Relaxed structures: R-3m Ba2NF(10-14) on I41/amd Mg2NF(001)

1 cell of Ba2NF(10-14) on 2 of Mg2NF(001), with [1-210] along [100]; the film is strained by +4.5% and +3.7% in the plane and −2.1% along its normal. The learned potential PET-MAD placed the film on the substrate, for up to three pairs of terminations. DFT then relaxed up to 6 Å on each side of the interface, with the rest of the substrate held and the rest of the film rigid, and the same atoms of each slab alone.

The strained slab of R-3m Ba2NF(10-14) alone (16 Ba, 8 F and 8 N atoms), relaxed in r2SCAN+rVV10:
32
Lattice="4.1561 0 0 0 8.3123 0 0 0 33.6" pbc="T T F"
Ba 0.048 6.482 7.124
Ba 0.113 1.792 7.226
F 1.489 4.179 7.249
N 1.96 8.171 7.412
F 4.115 6.161 9.805
Ba 2.149 0.094 9.939
N 0.013 2.037 9.856
Ba 2.113 3.883 9.874
Ba 0.011 5.848 12.647
Ba 0.013 2.183 12.654
N 2.085 4.022 12.657
F 2.083 8.177 12.651
F 0.005 1.91 15.415
Ba 2.091 4.23 15.418
N 0.007 6.069 15.421
Ba 2.089 7.894 15.411
Ba 0.011 1.628 18.176
F 2.083 3.957 18.18
Ba 0.013 6.276 18.183
N 2.085 8.115 18.186
Ba 2.091 0.01 20.947
N 0.007 1.849 20.95
Ba 2.089 3.674 20.94
F 0.005 6.003 20.944
Ba 0.006 1.938 23.717
Ba 4.153 5.701 23.725
N 2.086 3.775 23.794
F 2.086 8.014 23.818
N 0.036 6.033 26.242
Ba 2.082 3.967 26.404
F 0.133 1.85 26.461
Ba 2.047 7.652 26.521
